Relaxed point defects in Au2ZnO4 (Fddd)

Each is one defect in a periodic cell, named by the atoms that it adds and removes. Nearby atoms may have rearranged, and its site needn't be the most stable one. Unless it was free, the lattice is the bulk crystal's, which may come from another functional.

One Zn vacancy (Au16O32Zn7, charge -2), loosely relaxed in r2SCAN:
55
Lattice="6.0821 5.3728 5.8605 -6.0821 5.3728 5.8605 6.0821 -5.3728 5.8605" pbc="T T T"
O -0.419 0.632 3.057
O 1.943 2.062 3.057
Zn 2.274 -1.325 4.377
O 5.66 -3.315 5.73
O 3.415 -2.054 5.794
O 1.143 -0.624 5.832
Au 0.761 1.345 5.817
O 0.38 3.314 5.831
O -1.893 4.744 5.794
O 4.172 4.744 5.828
Au 5.315 -1.37 5.864
O 4.954 0.638 5.901
O 2.659 2.055 5.924
Au 2.283 4.027 5.917
Au -3.793 4.062 5.866
Zn 3.826 1.345 7.324
Au 2.284 -1.338 8.73
O 2.657 0.634 8.723
O 8.732 0.641 8.749
O -1.137 2.058 8.719
O 4.953 2.052 8.747
Au -0.758 4.028 8.731
O -0.369 5.982 8.733
O 1.89 7.455 8.729
O 4.174 -2.054 8.818
Au 8.372 -1.367 8.785
O 6.477 -0.628 8.836
Au 0.76 1.348 8.829
Au 6.843 1.346 8.837
O 1.144 3.316 8.815
O 7.211 3.321 8.837
Au 5.316 4.06 8.786
O -2.648 4.748 8.82
O 3.417 4.745 8.853
Au -2.285 6.732 8.861
Au 3.809 6.71 8.856
Zn 5.332 -1.356 10.236
Zn 2.276 4.016 10.271
O 1.941 0.633 11.599
Au 3.795 1.336 11.653
Au 9.887 1.353 11.65
O 3.433 3.319 11.691
O 1.128 4.743 11.67
Au 0.761 6.717 11.67
O 0.396 8.691 11.672
O 7.97 0.606 11.781
O 5.714 2.082 11.779
Au 5.322 4.036 11.78
O 4.946 6.007 11.788
O 2.651 7.425 11.756
Zn 6.841 1.344 13.185
Zn 3.776 6.72 13.183
O 4.19 3.323 14.715
O 6.463 4.75 14.675
Zn 5.333 4.049 16.132

One Au vacancy (Au15O32Zn8, charge -3), relaxed in r2SCAN:
55
Lattice="6.0821 5.3728 5.8605 -6.0821 5.3728 5.8605 6.0821 -5.3728 5.8605" pbc="T T T"
O -0.38 0.626 2.868
O 1.9 2.061 2.868
Zn 2.164 -1.244 4.529
Zn -0.64 3.928 4.529
O 2.994 2.323 5.77
O 4.265 4.873 5.753
O 5.76 -3.277 5.873
O 3.486 -1.958 5.879
Au 5.381 -1.315 5.913
O 4.963 0.622 5.912
Au -3.86 4 5.912
Au 2.34 4.144 5.896
O -1.964 4.639 5.881
O 0.457 3.649 6.012
Zn 3.761 1.504 7.249
Zn 6.842 -4.03 7.312
Zn 0.76 6.716 7.331
Au 2.31 -1.325 8.738
Au 8.363 -1.343 8.737
O 2.663 0.657 8.674
Au 0.761 1.342 8.702
O -1.141 2.029 8.671
Au -0.789 4.012 8.739
Au 5.322 4.03 8.739
O 6.468 -0.638 8.828
O 8.74 0.63 8.751
Au 6.842 1.344 8.841
O 4.944 2.057 8.751
O 1.119 3.316 8.801
O 7.217 3.325 8.827
O 3.417 4.747 8.764
O -0.392 5.99 8.791
O 1.913 7.442 8.789
O 4.211 -2.06 8.948
O -2.69 4.747 8.948
Au -2.292 6.714 8.869
Au 3.812 6.718 8.868
Zn 2.306 4.024 10.219
O 3.339 3.182 11.614
O 4.606 5.731 11.628
O 1.842 0.589 11.735
Au 3.761 1.243 11.675
Au 9.924 1.437 11.674
O 1.201 4.767 11.662
Au 0.761 6.713 11.664
O 0.321 8.661 11.66
O 8.035 0.776 11.762
O 5.65 1.907 11.76
Au 5.262 3.913 11.754
O 2.64 7.435 11.771
O 7.147 4.402 11.873
Zn 3.842 6.554 13.108
O 4.186 3.313 14.624
O 6.484 4.742 14.658
Zn 5.299 4.033 16.078

One Au vacancy (Au15O32Zn8, charge -2, atomic moments summing to 0.9 μB), relaxed in r2SCAN:
55
Lattice="6.0821 5.3728 5.8605 -6.0821 5.3728 5.8605 6.0821 -5.3728 5.8605" pbc="T T T"
O -0.383 0.624 2.872
O 1.904 2.062 2.872
Zn 2.191 -1.262 4.497
Zn -0.671 3.948 4.497
O 2.981 2.293 5.803
O 4.231 4.84 5.761
O 5.745 -3.292 5.872
O 3.483 -1.982 5.865
Au 5.374 -1.328 5.907
O 4.964 0.613 5.913
Au -3.854 4.01 5.907
Au 2.32 4.089 5.9
O -1.963 4.666 5.866
O 0.443 3.648 5.99
Zn 6.843 -4.03 7.314
Zn 3.772 1.452 7.278
Zn 0.762 6.715 7.329
Au 2.304 -1.331 8.737
Au 8.362 -1.341 8.735
O 2.658 0.649 8.692
Au 0.761 1.342 8.71
O -1.136 2.037 8.691
Au -0.784 4.018 8.739
Au 5.322 4.029 8.737
O 6.466 -0.636 8.823
O 8.738 0.632 8.755
Au 6.843 1.342 8.842
O 4.947 2.055 8.756
O 1.122 3.316 8.793
O 7.217 3.322 8.824
O 3.418 4.743 8.775
O -0.389 5.992 8.783
O 1.911 7.44 8.782
O 4.203 -2.062 8.923
O -2.683 4.749 8.923
Au -2.287 6.716 8.858
Au 3.809 6.715 8.857
Zn 2.295 4.021 10.221
O 3.37 3.217 11.622
O 1.86 0.602 11.735
Au 3.775 1.273 11.674
Au 9.912 1.411 11.672
O 1.19 4.763 11.665
O 4.622 5.761 11.664
Au 0.762 6.715 11.667
O 0.33 8.668 11.664
O 8.026 0.721 11.765
O 5.662 1.961 11.764
Au 5.281 3.964 11.762
O 2.641 7.444 11.77
O 7.159 4.404 11.852
Zn 3.832 6.607 13.137
O 4.183 3.316 14.636
O 6.481 4.741 14.651
Zn 5.308 4.038 16.08

One interstitial O atom (Au16O33Zn8, charge -2), loosely relaxed in r2SCAN:
57
Lattice="6.0821 5.3728 5.8605 -6.0821 5.3728 5.8605 6.0821 -5.3728 5.8605" pbc="T T T"
O -0.408 0.862 2.946
O 2.179 1.768 3.053
Zn 2.309 -1.254 4.374
O 0.405 3.399 5.706
O -1.874 4.782 5.72
O 5.706 -3.268 5.804
O 3.44 -2.006 5.771
Au 5.334 -1.282 5.825
O 4.947 0.704 5.768
Au 0.755 1.411 5.823
O 1.153 -0.562 5.852
Au -3.765 4.093 5.942
Au 2.313 4.054 5.881
O 4.204 4.801 5.866
O 2.658 2.078 6.039
Zn 6.836 -3.748 7.405
Zn 3.924 1.207 7.442
O 6.548 -1.967 8.318
O 8.429 0.43 8.54
O 5.355 0.076 8.577
Au 8.416 -1.631 8.683
O -1.197 1.993 8.73
Au -0.682 3.938 8.679
O -0.15 5.849 8.677
O 1.823 7.47 8.693
O 4.04 -2.007 8.769
Au 2.192 -1.314 8.751
O 2.604 0.647 8.813
Au 0.727 1.326 8.837
Au 6.641 1.496 8.75
O 4.857 2.381 8.765
O 1.21 3.26 8.78
O 7.285 3.472 8.819
Au 5.369 4.257 8.755
O -2.528 4.684 8.783
O 3.429 4.841 8.828
Au 3.74 6.806 8.817
Au -2.03 6.623 8.876
Zn 5.447 -1.283 9.969
Zn 2.322 4.039 10.208
Zn -0.718 9.416 10.353
O 8.016 0.655 11.634
Au 9.905 1.393 11.619
O 1.142 4.808 11.559
Au 0.777 6.774 11.629
Au 3.824 1.376 11.665
O 5.728 2.096 11.703
O 3.444 3.361 11.692
Au 5.342 4.069 11.765
O 4.929 6.028 11.779
O 2.674 7.482 11.753
O 0.413 8.743 11.78
O 1.928 0.701 11.864
Zn 6.883 1.317 13.074
Zn 3.681 6.612 13.222
O 6.386 4.771 14.705
O 4.35 3.248 14.807

One interstitial Zn atom (Au16O32Zn9, charge +2), loosely relaxed in r2SCAN:
57
Lattice="6.0821 5.3728 5.8605 -6.0821 5.3728 5.8605 6.0821 -5.3728 5.8605" pbc="T T T"
O -0.361 0.583 2.843
O 1.922 2.125 2.8
Zn 2.345 -1.188 4.336
Zn -0.79 3.865 4.378
O 2.622 2.037 5.673
O 5.738 -3.338 5.789
O 3.483 -2.048 5.777
O 1.164 -0.597 5.761
Au 0.718 1.35 5.765
O 0.371 3.315 5.849
Au 2.276 3.992 5.824
O 4.173 4.727 5.762
O -1.857 4.755 5.762
Au 5.38 -1.35 5.863
Au -3.758 4.079 5.866
O 5.028 0.621 6.164
Zn 6.844 -4.012 7.294
Zn 3.461 1.518 7.285
Zn 0.725 6.724 7.424
Zn 5.902 0.746 8.078
O 4.686 2.108 8.637
Au 2.234 -1.377 8.721
Au 8.341 -1.29 8.726
O -1.194 2.086 8.741
Au -0.79 4.045 8.72
Au 5.302 3.971 8.679
O 3.426 4.722 8.709
O -2.681 4.79 8.716
O 4.123 -2.08 8.795
O 6.418 -0.892 8.778
O 2.571 0.591 8.753
O 8.58 0.715 8.765
Au 0.692 1.329 8.82
O 1.088 3.302 8.831
O -0.42 6.027 8.793
Au 3.819 6.682 8.784
Au -2.299 6.773 8.757
O 1.918 7.383 8.774
O 7.151 3.181 8.852
Au 7.318 1.617 10.124
Zn 2.312 4.022 10.189
Au 3.883 1.347 11.545
O 5.892 2.088 11.583
O 3.496 3.309 11.591
O 1.191 4.784 11.637
Au 0.825 6.768 11.635
Au 9.949 1.345 11.656
Au 5.364 4.059 11.694
O 2.707 7.48 11.665
O 0.429 8.731 11.668
O 7.991 0.596 11.776
O 2.003 0.693 11.752
O 4.922 5.985 11.826
Zn 3.721 6.791 13.204
O 4.171 3.367 14.647
O 6.427 4.726 14.617
Zn 5.339 4.026 16.079

One interstitial Zn atom (Au16O32Zn9, charge +1, atomic moments summing to 0.9 μB), loosely relaxed in r2SCAN:
57
Lattice="6.0821 5.3728 5.8605 -6.0821 5.3728 5.8605 6.0821 -5.3728 5.8605" pbc="T T T"
Zn 0.754 1.337 1.464
O -0.394 0.601 2.873
O 1.917 2.033 2.886
Zn 2.338 -1.175 4.409
Zn -0.787 3.939 4.362
O 2.633 2.066 5.736
O 4.181 4.76 5.749
O 5.742 -3.317 5.824
O 1.144 -0.58 5.816
Au 0.726 1.374 5.772
O 0.382 3.346 5.822
Au 2.285 4.029 5.835
Au -3.774 4.082 5.846
O -1.878 4.768 5.776
O 3.493 -2.014 5.861
Au 5.392 -1.329 5.881
O 5.04 0.634 6.101
Zn 3.583 1.467 7.282
Zn 0.69 6.722 7.434
Zn 6.228 0.842 8.087
O 8.425 0.626 8.443
O 4.833 2.072 8.588
Au 2.224 -1.382 8.716
Au 8.303 -1.367 8.663
O 6.378 -0.961 8.681
O 2.574 0.593 8.715
O -1.213 2.038 8.731
Au -0.795 4.002 8.74
Au 5.324 3.98 8.685
O 3.421 4.697 8.71
O 4.096 -2.098 8.832
Au 0.688 1.306 8.798
O 1.086 3.27 8.818
O 7.198 3.296 8.834
O -2.671 4.755 8.78
O -0.409 5.977 8.826
Au -2.29 6.727 8.81
Au 3.786 6.668 8.81
O 1.884 7.384 8.787
Au 7.399 1.743 10.168
Zn 2.314 3.996 10.17
Au 3.831 1.362 11.617
O 3.456 3.332 11.633
O 1.198 4.797 11.58
Au 0.823 6.772 11.554
O 2.708 7.493 11.609
O 0.417 8.728 11.615
Au 9.95 1.373 11.696
O 5.768 2.087 11.734
Au 5.333 4.072 11.739
O 8.004 0.635 11.832
O 1.942 0.681 11.75
O 4.926 6.017 11.759
Zn 3.723 6.746 13.15
O 4.156 3.326 14.642
O 6.413 4.712 14.59
Zn 5.312 4.032 16.052

One interstitial Au atom (Au17O32Zn8, charge +3), loosely relaxed in r2SCAN:
57
Lattice="6.0821 5.3728 5.8605 -6.0821 5.3728 5.8605 6.0821 -5.3728 5.8605" pbc="T T T"
Zn 0.777 1.313 1.496
O 1.936 2.145 2.782
O -0.316 0.851 3.136
Zn 2.389 -1.325 4.526
O 4.112 4.595 5.516
O 2.535 1.928 5.59
Au 2.163 3.92 5.718
Au 0.653 1.265 5.801
O 0.301 3.259 5.778
O 5.68 -3.46 5.924
O 3.433 -2.197 5.927
O 1.127 -0.675 5.914
O 4.934 0.476 5.85
Au -3.837 3.949 5.865
O -1.961 4.639 5.855
Au 5.333 -1.486 5.964
Zn 3.543 1.005 7.046
Au 4.676 3.33 6.99
Zn 0.795 6.667 7.347
Au 8.353 -1.256 8.647
O 4.202 -1.95 8.745
Au 2.319 -1.254 8.675
O 2.708 0.724 8.716
O 5.015 2.261 8.731
O 1.943 7.524 8.689
O 6.477 -0.5 8.838
O 8.735 0.711 8.813
Au 0.804 1.456 8.792
O -1.087 2.151 8.761
O 1.186 3.422 8.811
Au -0.722 4.12 8.805
O -0.369 6.093 8.824
Au -2.269 6.788 8.798
Au 6.884 1.465 8.871
Au 3.838 6.854 8.917
O 7.286 3.443 8.962
O -2.606 4.823 8.955
Au 5.451 4.249 9.23
O 3.546 4.897 9.163
Zn 5.31 -1.268 10.215
Zn 2.271 3.978 10.337
O 0.37 8.557 11.413
Au 0.76 6.579 11.623
Au 3.776 1.247 11.706
Au 9.87 1.225 11.678
O 3.42 3.21 11.721
O 2.632 7.347 11.719
O 1.881 0.543 11.758
O 7.966 0.523 11.767
O 5.673 1.961 11.785
O 1.133 4.636 11.799
Au 5.303 3.927 11.924
O 4.898 5.886 11.941
Zn 3.784 6.81 13.242
O 4.162 3.384 14.444
O 6.533 4.856 14.535
Zn 5.403 3.985 15.775

One interstitial Au atom (Au17O32Zn8, charge +1), loosely relaxed in r2SCAN:
57
Lattice="6.0821 5.3728 5.8605 -6.0821 5.3728 5.8605 6.0821 -5.3728 5.8605" pbc="T T T"
Zn 0.78 1.284 1.447
O 1.946 2.15 2.711
O -0.299 0.901 3.112
Zn 2.387 -1.341 4.51
O 2.469 1.877 5.475
O 4.075 4.535 5.502
O 0.242 3.212 5.728
Au 2.121 3.864 5.701
O 4.92 0.433 5.827
Au 0.605 1.229 5.755
Au -3.788 3.942 5.806
O -1.9 4.666 5.832
O 5.67 -3.509 5.881
O 3.431 -2.238 5.887
Au 5.331 -1.521 5.924
O 1.131 -0.699 5.911
Zn 3.477 1.009 6.942
Au 4.57 3.224 7.03
Zn 0.795 6.656 7.354
Au 2.301 -1.242 8.649
Au 8.361 -1.247 8.637
O 4.198 -1.91 8.69
O 2.699 0.728 8.651
O -1.095 2.155 8.745
O 1.941 7.53 8.688
O 6.479 -0.489 8.814
O 8.735 0.722 8.823
Au 0.799 1.461 8.769
O 4.993 2.284 8.848
O 1.191 3.431 8.807
Au -0.721 4.126 8.788
O -0.356 6.095 8.843
Au -2.266 6.787 8.785
Au 6.869 1.485 8.88
O 7.297 3.454 8.938
O -2.61 4.816 8.931
Au 3.847 6.883 8.904
Au 5.472 4.288 9.204
O 3.56 4.934 9.182
Zn 5.305 -1.259 10.173
Zn 2.295 4.012 10.333
O 0.426 8.601 11.406
Au 0.737 6.603 11.625
O 1.905 0.539 11.71
Au 9.856 1.166 11.672
Au 3.796 1.251 11.686
O 3.407 3.212 11.734
O 2.627 7.327 11.707
O 7.95 0.468 11.795
O 5.699 1.954 11.788
O 1.117 4.642 11.771
Au 5.3 3.909 11.943
O 4.855 5.855 11.947
Zn 3.767 6.788 13.241
O 4.175 3.381 14.467
O 6.504 4.865 14.539
Zn 5.412 3.963 15.825

One interstitial Au atom (Au17O32Zn8, charge +2, atomic moments summing to 0.9 μB), loosely relaxed in r2SCAN:
57
Lattice="6.0821 5.3728 5.8605 -6.0821 5.3728 5.8605 6.0821 -5.3728 5.8605" pbc="T T T"
Zn 0.78 1.308 1.491
O 1.939 2.144 2.777
O -0.308 0.865 3.137
Zn 2.388 -1.325 4.52
O 4.097 4.596 5.499
O 2.518 1.921 5.578
Au 2.148 3.911 5.724
O 4.931 0.467 5.848
Au 0.639 1.257 5.793
O 0.281 3.248 5.777
O 5.68 -3.469 5.921
O 3.435 -2.196 5.918
O 1.13 -0.679 5.911
Au -3.821 3.952 5.858
O -1.942 4.649 5.857
Au 5.336 -1.492 5.952
Zn 3.532 1.004 7.03
Au 4.657 3.303 6.972
Zn 0.794 6.67 7.354
O 4.203 -1.939 8.74
Au 2.315 -1.251 8.676
Au 8.355 -1.254 8.657
O 2.709 0.725 8.706
O 5.008 2.267 8.747
O 1.944 7.525 8.7
O 6.474 -0.499 8.835
O 8.739 0.714 8.826
Au 0.807 1.456 8.793
O -1.086 2.149 8.768
O 1.191 3.423 8.819
Au -0.719 4.122 8.802
O -0.358 6.094 8.837
Au -2.266 6.783 8.802
Au 6.88 1.468 8.877
O -2.607 4.815 8.944
Au 3.842 6.858 8.921
O 7.293 3.443 8.951
Au 5.462 4.261 9.222
O 3.551 4.897 9.157
Zn 5.309 -1.268 10.212
Zn 2.285 3.988 10.34
O 0.387 8.576 11.406
Au 0.754 6.591 11.63
Au 9.864 1.22 11.68
Au 3.787 1.252 11.703
O 3.416 3.212 11.735
O 2.631 7.345 11.732
O 1.888 0.545 11.752
O 7.959 0.516 11.778
O 5.686 1.962 11.785
O 1.132 4.645 11.791
Au 5.305 3.924 11.938
O 4.881 5.88 11.937
Zn 3.788 6.794 13.251
O 4.164 3.378 14.46
O 6.524 4.859 14.534
Zn 5.401 3.99 15.788

O in place of one Zn atom (Au16O33Zn7, charge -2), loosely relaxed in r2SCAN:
56
Lattice="6.0821 5.3728 5.8605 -6.0821 5.3728 5.8605 6.0821 -5.3728 5.8605" pbc="T T T"
O 1.947 2.027 3.05
O -0.434 0.606 3.186
Zn -0.731 3.979 4.349
Zn 2.267 -1.334 4.377
O 5.68 -3.292 5.709
O 3.413 -2.055 5.764
Au 0.733 1.31 5.827
O 0.339 3.268 5.844
Au -3.739 4.078 5.841
O 4.118 4.684 5.81
O -1.838 4.753 5.758
Au 5.289 -1.262 5.851
O 1.142 -0.644 5.851
O 4.982 0.767 5.876
O 2.629 1.999 5.897
Au 2.241 3.966 5.903
O 6.414 -3.702 6.714
Zn 3.819 1.378 7.311
Zn 0.747 6.691 7.332
Au 2.289 -1.358 8.708
O 2.66 0.613 8.69
O 4.949 2.04 8.739
O -0.367 5.951 8.735
O 1.892 7.438 8.714
O 4.18 -2.079 8.787
Au 8.367 -1.394 8.772
O 6.469 -0.657 8.797
O 8.719 0.613 8.768
Au 0.769 1.322 8.826
Au 6.832 1.32 8.83
O -1.134 2.026 8.805
Au -0.76 4.003 8.757
Au 5.313 4.037 8.823
O -2.652 4.72 8.804
O 1.142 3.294 8.874
O 7.204 3.296 8.851
O 3.416 4.726 8.872
Au -2.282 6.702 8.856
Au 3.802 6.689 8.872
Zn 2.277 4.043 10.314
Zn -0.765 9.398 10.268
O 2.017 0.646 11.539
Au 3.862 1.343 11.62
Au 9.802 1.322 11.628
O 3.441 3.313 11.704
O 1.152 4.827 11.683
Au 0.791 6.79 11.679
O 0.435 8.765 11.669
O 7.887 0.522 11.779
O 5.757 2.107 11.778
Au 5.324 4.044 11.808
O 4.921 6 11.838
O 2.688 7.452 11.781
Zn 3.767 6.721 13.233
O 4.184 3.295 14.705
O 6.464 4.728 14.673

O in place of one Zn atom (Au16O33Zn7, charge -1, atomic moments summing to 0.9 μB), loosely relaxed in r2SCAN:
56
Lattice="6.0821 5.3728 5.8605 -6.0821 5.3728 5.8605 6.0821 -5.3728 5.8605" pbc="T T T"
O -0.437 0.625 3.146
O 1.948 2.039 3.069
Zn 2.27 -1.334 4.388
O 5.705 -3.339 5.753
O 3.452 -2.076 5.77
Au 0.747 1.328 5.818
O 0.35 3.295 5.834
Au -3.796 4.088 5.845
O 4.142 4.704 5.82
O -1.893 4.76 5.76
Au 5.347 -1.327 5.894
O 1.144 -0.637 5.851
O 4.962 0.642 5.883
O 2.646 2.045 5.909
Au 2.248 4.003 5.908
O 6.518 -3.845 6.732
Zn 3.818 1.361 7.31
Zn 0.753 6.708 7.333
Au 2.283 -1.353 8.705
O 2.658 0.615 8.683
O 4.949 2.05 8.732
O -0.373 5.959 8.722
O 1.89 7.443 8.724
O 4.174 -2.071 8.794
Au 8.366 -1.386 8.778
O 6.474 -0.643 8.819
O 8.722 0.625 8.772
Au 0.768 1.33 8.817
Au 6.834 1.335 8.839
O -1.134 2.033 8.818
Au -0.765 4.011 8.754
Au 5.313 4.053 8.805
O -2.652 4.73 8.824
O 1.135 3.303 8.851
O 7.203 3.309 8.853
O 3.411 4.737 8.852
Au -2.285 6.713 8.854
Au 3.798 6.699 8.878
Zn 5.331 -1.374 10.217
Zn 2.281 4.039 10.279
Zn -0.762 9.396 10.252
O 1.966 0.651 11.4
Au 3.809 1.356 11.619
Au 9.857 1.302 11.662
O 3.427 3.327 11.698
O 1.152 4.786 11.695
Au 0.772 6.757 11.685
O 0.394 8.727 11.672
O 7.96 0.602 11.768
O 5.701 2.081 11.798
Au 5.318 4.04 11.801
O 4.931 6.007 11.826
O 2.652 7.478 11.822
Zn 3.784 6.719 13.238
O 4.185 3.306 14.701
O 6.463 4.736 14.661

O in place of one Zn atom (Au16O33Zn7, charge +1, atomic moments summing to 0.9 μB), loosely relaxed in r2SCAN:
56
Lattice="6.0821 5.3728 5.8605 -6.0821 5.3728 5.8605 6.0821 -5.3728 5.8605" pbc="T T T"
O 0.764 1.344 2.236
O -0.248 0.752 3.143
O 1.759 1.951 3.138
Zn 2.292 -1.38 4.412
O 5.641 -3.316 5.623
O 3.429 -2.073 5.828
Au 5.332 -1.379 5.846
O 1.137 -0.637 5.826
O 0.389 3.313 5.828
O -1.906 4.745 5.847
O 4.178 4.733 5.796
Au 0.763 1.337 5.852
O 2.662 2.044 5.862
Au 2.291 4.017 5.907
Au -3.81 4.055 5.864
O 4.973 0.59 5.952
Zn 3.796 1.364 7.314
Au 8.246 -1.394 8.741
Au 2.263 -1.315 8.721
O 8.708 0.539 8.7
O 2.655 0.648 8.743
O -1.142 2.063 8.702
O 4.971 2.167 8.694
Au -0.747 4.023 8.707
Au 5.431 4.1 8.735
O -0.444 6.025 8.723
O 1.96 7.431 8.71
O 4.174 -1.969 8.809
O 6.396 -0.603 8.802
Au 0.755 1.352 8.824
Au 6.839 1.352 8.802
O 1.162 3.325 8.787
O 7.282 3.306 8.79
O -2.657 4.673 8.806
Au -2.351 6.636 8.837
Au 3.865 6.813 8.831
O 3.544 4.83 8.859
Zn 2.316 4.044 10.211
Zn 5.31 -1.305 10.282
O 1.953 0.626 11.588
Au 3.798 1.339 11.642
Au 9.888 1.333 11.628
O 3.432 3.315 11.649
O 1.138 4.734 11.632
O 0.383 8.682 11.64
O 4.948 6 11.732
Au 0.761 6.708 11.66
O 8.011 0.605 11.815
O 5.69 2.064 11.775
Au 5.319 4.027 11.755
O 2.635 7.447 11.758
Zn 6.839 1.351 13.183
Zn 3.791 6.696 13.156
O 4.052 3.245 14.724
O 6.436 4.748 14.657
Zn 5.295 4.01 16.077

O in place of one Au atom (Au15O33Zn8, charge +1, atomic moments summing to 1.8 μB), loosely relaxed in r2SCAN:
56
Lattice="6.0821 5.3728 5.8605 -6.0821 5.3728 5.8605 6.0821 -5.3728 5.8605" pbc="T T T"
O 1.928 2.049 2.83
O -0.383 0.608 2.878
Zn 2.319 -1.31 4.377
Zn -0.719 3.982 4.402
O 0.397 0.829 5.761
O -1.955 4.647 5.812
O 4.181 4.82 5.764
O 5.676 -3.306 5.881
O 3.366 -2 5.854
Au 5.299 -1.344 5.918
O 0.983 -0.531 5.852
O 4.949 0.612 5.933
O 2.996 2.304 5.871
O 0.441 3.677 5.907
Au -3.834 3.948 5.881
Au 2.301 4.067 5.91
Zn 6.827 -4.049 7.296
Zn 3.822 1.431 7.35
Zn 0.768 6.655 7.358
Au 8.378 -1.356 8.721
Au 2.302 -1.348 8.726
O 2.656 0.628 8.705
Au 0.772 1.324 8.746
O -1.113 2.054 8.725
Au -0.741 4.026 8.734
O 4.201 -2.071 8.838
O 6.487 -0.648 8.809
O 8.746 0.618 8.779
O 4.959 2.041 8.834
O 1.146 3.295 8.767
Au 5.325 4.019 8.776
O -2.637 4.748 8.801
O 3.433 4.728 8.834
O -0.365 5.993 8.803
Au -2.263 6.715 8.818
Au 3.816 6.703 8.832
O 1.927 7.429 8.765
Au 6.851 1.322 8.879
O 7.213 3.295 8.902
Zn 2.247 3.989 10.227
O 1.852 0.538 11.717
O 7.975 0.678 11.747
Au 3.747 1.235 11.665
Au 9.857 1.392 11.663
O 3.38 3.215 11.67
O 1.128 4.684 11.686
O 5.03 5.927 11.748
Au 0.757 6.655 11.681
O 2.674 7.346 11.737
O 0.355 8.62 11.687
O 5.634 1.982 11.811
Au 5.244 3.925 11.792
Zn 3.769 6.812 13.227
O 6.484 4.721 14.639
O 4.183 3.318 14.661
Zn 5.34 4.021 16.102

O in place of one Au atom (Au15O33Zn8, charge -1), loosely relaxed in r2SCAN:
56
Lattice="6.0821 5.3728 5.8605 -6.0821 5.3728 5.8605 6.0821 -5.3728 5.8605" pbc="T T T"
O 1.924 2.062 2.807
O -0.374 0.617 2.891
Zn 2.285 -1.269 4.415
Zn -0.635 3.93 4.451
O 2.969 2.246 5.782
O -1.955 4.651 5.813
O 4.207 4.814 5.773
O 5.673 -3.323 5.888
O 3.361 -2.002 5.86
Au 5.295 -1.361 5.922
O 0.989 -0.576 5.889
O 4.951 0.591 5.923
O 0.447 0.835 5.866
Au -3.832 3.945 5.883
Au 2.287 4.056 5.882
O 0.402 3.541 5.967
Zn 6.821 -4.051 7.295
Zn 3.787 1.513 7.286
Zn 0.774 6.64 7.346
Au 2.316 -1.331 8.743
Au 8.375 -1.341 8.711
O 2.663 0.648 8.698
O 8.749 0.632 8.741
O -1.125 2.061 8.744
Au -0.751 4.034 8.739
O 6.478 -0.634 8.783
Au 0.773 1.335 8.756
O 4.951 2.05 8.798
O 1.137 3.308 8.785
Au 5.324 4.024 8.769
O 3.431 4.745 8.849
O -2.648 4.763 8.841
O -0.368 6.005 8.799
Au -2.269 6.733 8.828
Au 3.821 6.72 8.841
O 1.929 7.438 8.762
O 4.218 -2.059 8.867
Au 6.849 1.336 8.851
O 7.22 3.324 8.891
Zn 2.251 3.984 10.228
Zn -0.778 9.381 10.249
O 1.851 0.538 11.726
O 7.954 0.694 11.73
Au 3.747 1.237 11.669
Au 9.844 1.374 11.661
O 3.368 3.22 11.657
O 1.127 4.669 11.682
O 5.047 5.949 11.742
Au 0.756 6.642 11.675
O 2.676 7.34 11.738
O 0.353 8.6 11.668
O 5.631 1.979 11.799
Au 5.243 3.931 11.787
Zn 3.819 6.794 13.198
O 4.2 3.329 14.616
O 6.49 4.731 14.669

O in place of one Au atom (Au15O33Zn8, charge -3), loosely relaxed in r2SCAN:
56
Lattice="6.0821 5.3728 5.8605 -6.0821 5.3728 5.8605 6.0821 -5.3728 5.8605" pbc="T T T"
O -0.378 0.653 2.848
O 1.938 2.052 2.796
Zn 2.332 -1.122 4.34
Zn -0.632 3.917 4.506
O 1.313 0.112 5.366
O 5.725 -3.241 5.843
O 3.407 -1.912 5.797
O 3.137 2.445 5.78
O -1.989 4.598 5.826
O 4.264 4.943 5.811
Au 5.321 -1.289 5.873
O 4.914 0.639 5.904
Au -3.899 3.99 5.936
Au 2.35 4.2 5.909
O 0.471 3.663 5.994
Zn 6.826 -4.014 7.265
Zn 3.723 1.504 7.275
Zn 0.762 6.719 7.338
O -1.116 2.038 8.65
Au 8.367 -1.341 8.747
O 2.68 0.652 8.722
Au -0.725 4.015 8.654
O -2.617 4.747 8.693
Au 2.319 -1.328 8.795
O 6.47 -0.638 8.821
O 8.738 0.633 8.821
Au 0.776 1.331 8.753
O 4.941 2.079 8.78
O 1.163 3.298 8.805
Au 5.332 4.051 8.783
O 3.425 4.755 8.767
O -0.351 5.997 8.785
Au -2.252 6.72 8.794
Au 3.817 6.725 8.847
O 1.916 7.448 8.804
O 4.224 -2.055 8.9
Au 6.837 1.348 8.894
O 7.214 3.329 8.933
Zn 2.3 4.089 10.234
Zn -0.827 9.366 10.314
Au 3.727 1.195 11.634
Au 9.885 1.487 11.648
O 3.242 3.105 11.595
O 4.328 5.643 11.637
O 1.801 0.575 11.679
O 7.998 0.824 11.745
O 1.14 4.759 11.669
Au 0.718 6.714 11.721
O 5.607 1.899 11.803
Au 5.111 3.883 11.832
O 2.59 7.439 11.849
O 0.279 8.66 11.764
O 6.951 4.484 12.178
Zn 3.815 6.576 13.161
O 4.197 3.324 14.667
O 6.498 4.732 14.8
